Relaxed structures: Cu14AlSn

One point defect at a time was put into Cu14AlSn: Cu vacancy (site 7 of 7); B interstitial. The perfect cell has 48 atoms. Its lattice was held, and the atoms relaxed.

Cu14AlSn (Amm2), relaxed in r2SCAN:
{"group": "Amm2", "cell": {"a": 8.349, "b": 5.448, "c": 8.678}, "sites": [["Al", "2b", 0.5, 0, 0.1482], ["Cu", "2a", 0, 0, 0.0076], ["Cu", "2a", 0, 0, 0.5139], ["Cu", "4c", 0.2402, 0, 0.8302], ["Cu", "4c", 0.2482, 0, 0.3332], ["Cu", "4d", 0, 0.2437, 0.2625], ["Cu", "4e", 0.5, 0.2431, 0.8961], ["Cu", "8f", 0.2391, 0.2395, 0.0794], ["Sn", "2b", 0.5, 0, 0.6411]]}

Cu14AlSn (Amm2), relaxed in PBEsol:
{"group": "Amm2", "cell": {"a": 8.32, "b": 5.378, "c": 8.719}, "sites": [["Al", "2b", 0.5, 0, 0.8471], ["Cu", "2a", 0, 0, 0.492], ["Cu", "2a", 0, 0, 0.996], ["Cu", "4c", 0.2407, 0, 0.1691], ["Cu", "4c", 0.2477, 0, 0.668], ["Cu", "4d", 0, 0.2454, 0.7425], ["Cu", "4e", 0.5, 0.2457, 0.0981], ["Cu", "8f", 0.2395, 0.2412, 0.9213], ["Sn", "2b", 0.5, 0, 0.3518]]}

A neutral Cu vacancy (site 7 of 7) in Cu14AlSn (Amm2), 48-atom cell, relaxed in r2SCAN:
47
Lattice="8.3488 0 0 0 0 8.6777 0 -8.1717 -4.3388" pbc="T T T"
Cu 8.345 -8.168 -4.259
Cu 1.999 -6.854 -3.633
Al 4.177 -8.157 -3.079
Cu 0.027 -6.84 -2.051
Cu 0.029 -4.079 -2.032
Cu 6.382 -5.444 -1.47
Cu 2.105 -8.157 -1.399
Cu 2.046 -5.486 -1.405
Cu 2.078 -2.722 -1.433
Cu 4.279 -6.766 -0.938
Cu 4.164 -4.122 -0.911
Cu 0.033 -8.159 0.137
Cu 0.065 -5.512 0.11
Cu 0.011 -2.723 0.126
Cu 6.345 -6.79 0.695
Cu 6.381 -4.159 0.682
Cu 2.006 -4.114 0.701
Cu 2.007 -1.298 0.721
Cu 6.372 -1.305 0.679
Sn 3.907 -8.094 1.165
Al 4.174 -5.432 1.249
Sn 4.201 -2.703 1.204
Cu 8.326 -6.792 2.297
Cu 0.009 -4.13 2.276
Cu 0.026 -1.327 2.298
Cu 6.302 -8.164 2.852
Cu 2.059 -5.475 2.857
Cu 6.266 -5.436 2.883
Cu 2.011 -2.74 2.871
Cu 6.342 -2.72 2.872
Cu 6.318 -0.007 2.869
Cu 4.16 -6.831 3.398
Cu 4.151 -4.05 3.415
Cu 4.197 -1.382 3.429
Cu 8.315 -2.735 4.417
Cu 8.343 -5.451 4.45
Cu 6.346 -6.861 5.021
Cu 1.989 -4.061 5.04
Cu 6.353 -4.025 5.033
Cu 1.949 -1.508 5.03
Cu 6.297 -1.353 5.044
Sn 4.182 -5.435 5.549
Al 4.187 -2.698 5.608
Cu 8.323 -1.392 6.621
Cu 6.278 -2.73 7.225
Cu 1.966 -0.016 7.244
Cu 4.195 -1.299 7.732

A neutral Cu vacancy (site 7 of 7) in Cu14AlSn (Amm2), 48-atom cell, relaxed in PBEsol:
47
Lattice="8.3198 0 0 0 0 8.7191 0 -8.0668 -4.3596" pbc="T T T"
Cu 8.312 -8.063 -4.313
Cu 1.995 -6.761 -3.654
Al 4.163 -8.051 -3.052
Cu 0.025 -6.747 -2.098
Cu 0.027 -4.032 -2.086
Cu 6.354 -5.374 -1.474
Cu 2.092 -8.055 -1.413
Cu 2.039 -5.415 -1.41
Cu 2.068 -2.691 -1.447
Cu 4.254 -6.685 -0.897
Cu 4.151 -4.057 -0.869
Cu 0.038 -8.053 0.095
Cu 0.061 -5.436 0.079
Cu 0.011 -2.691 0.081
Cu 6.322 -6.708 0.692
Cu 2.001 -4.059 0.701
Cu 6.353 -4.097 0.679
Cu 2 -1.289 0.719
Cu 6.345 -1.296 0.676
Sn 3.9 -7.989 1.221
Al 4.161 -5.361 1.296
Sn 4.183 -2.668 1.265
Cu 0.008 -4.07 2.248
Cu 8.305 -6.712 2.262
Cu 0.022 -1.316 2.268
Cu 6.273 -8.06 2.863
Cu 2.052 -5.404 2.868
Cu 6.25 -5.369 2.888
Cu 2.007 -2.705 2.889
Cu 6.317 -2.685 2.888
Cu 6.294 -0.005 2.877
Cu 4.144 -6.735 3.462
Cu 4.141 -4.005 3.479
Cu 4.178 -1.356 3.491
Cu 8.315 -5.384 4.426
Cu 8.292 -2.699 4.405
Cu 6.321 -6.767 5.038
Cu 6.332 -3.979 5.049
Cu 1.986 -4.02 5.057
Cu 1.95 -1.485 5.052
Cu 6.282 -1.331 5.059
Sn 4.169 -5.363 5.631
Al 4.179 -2.659 5.677
Cu 8.296 -1.369 6.613
Cu 6.258 -2.693 7.251
Cu 1.961 -0.019 7.286
Cu 4.175 -1.292 7.817

A neutral B interstitial in Cu14AlSn (Amm2), 48-atom cell, relaxed in r2SCAN:
49
Lattice="8.3488 0 0 0 0 8.6777 0 -8.1717 -4.3388" pbc="T T T"
Cu 2.004 -6.935 -3.586
Cu 6.312 -6.912 -3.65
Cu 8.34 -6.811 -2.069
Cu 8.284 -4.081 -1.991
Cu 6.284 -8.164 -1.522
Cu 6.289 -5.517 -1.449
Cu 1.966 -5.447 -1.409
Cu 1.952 -2.724 -1.366
Cu 4.129 -4.115 -0.852
Cu 4.171 -6.807 -0.84
Cu 0.063 -8.035 0.079
Cu 8.321 -5.424 0.11
Cu 8.321 -0.023 0.11
Cu 8.296 -2.724 0.177
Cu 6.305 -4.097 0.565
Cu 6.305 -1.351 0.565
Cu 6.312 -6.708 0.689
Cu 1.971 -4.122 0.746
Cu 1.971 -1.326 0.746
Cu 2.004 -6.684 0.752
Sn 4.069 -8.155 1.306
Al 4.173 -5.424 1.331
Sn 4.115 -2.724 1.287
Al 4.173 -0.024 1.331
Cu 8.34 -6.809 2.27
Cu 0.02 -4.15 2.313
Cu 0.02 -1.298 2.313
Cu 6.396 -2.724 2.676
Cu 6.284 -5.456 2.817
Cu 6.289 -8.102 2.89
Cu 2.107 -5.433 2.954
Cu 1.973 -2.724 2.962
Cu 2.107 -0.015 2.954
Cu 4.171 -6.813 3.498
Cu 4.24 -4.032 3.534
Cu 4.24 -1.416 3.534
Cu 0.063 -5.584 4.418
B 5.664 -2.724 4.524
Cu 8.135 -2.724 4.474
Cu 6.435 -4.436 5.034
Cu 6.435 -1.011 5.034
Cu 1.851 -4.032 5.072
Cu 1.851 -1.416 5.072
Sn 4.069 -5.465 5.645
Al 3.87 -2.724 5.749
Cu 8.284 -1.367 6.687
Cu 6.171 -2.724 6.948
Cu 1.966 -0.001 7.268
Cu 4.129 -1.333 7.826

A neutral B interstitial in Cu14AlSn (Amm2), 48-atom cell, relaxed in PBEsol:
49
Lattice="8.3198 0 0 0 0 8.7191 0 -8.0668 -4.3596" pbc="T T T"
Cu 1.996 -6.818 -3.624
Cu 6.294 -6.819 -3.65
Cu 8.312 -6.723 -2.115
Cu 8.274 -4.03 -2.045
Cu 1.969 -5.38 -1.423
Cu 6.276 -5.444 -1.44
Cu 1.954 -2.689 -1.382
Cu 4.153 -6.727 -0.803
Cu 4.126 -4.064 -0.816
Cu 0.047 -7.956 0.042
Cu 8.298 -5.361 0.07
Cu 8.266 -2.689 0.121
Cu 8.298 -0.017 0.07
Cu 6.286 -4.05 0.595
Cu 6.286 -1.328 0.595
Cu 1.996 -6.627 0.736
Cu 6.294 -6.625 0.71
Cu 1.966 -4.07 0.732
Cu 1.966 -1.308 0.732
Sn 4.095 -2.689 1.33
Sn 4.079 -8.051 1.359
Al 4.155 -5.36 1.373
Al 4.155 -0.018 1.373
Cu 8.312 -6.721 2.245
Cu 0.011 -4.092 2.27
Cu 0.011 -1.286 2.27
Cu 6.365 -2.689 2.695
Cu 1.969 -8.065 2.937
Cu 6.276 -8.001 2.919
Cu 2.083 -5.37 2.943
Cu 6.258 -5.377 2.861
Cu 2.083 -0.008 2.943
Cu 6.258 -0.001 2.861
Cu 1.955 -2.689 2.959
Cu 4.153 -6.718 3.557
Cu 4.181 -4.002 3.575
Cu 4.181 -1.376 3.575
Cu 0.047 -5.489 4.401
Cu 8.142 -2.689 4.445
B 5.565 -2.689 4.484
Cu 6.407 -4.333 5.087
Cu 1.872 -3.99 5.082
Cu 1.872 -1.388 5.082
Cu 6.407 -1.045 5.087
Sn 4.079 -5.393 5.718
Al 3.877 -2.689 5.829
Cu 8.274 -1.348 6.674
Cu 6.17 -2.689 7.063
Cu 4.126 -1.314 7.903
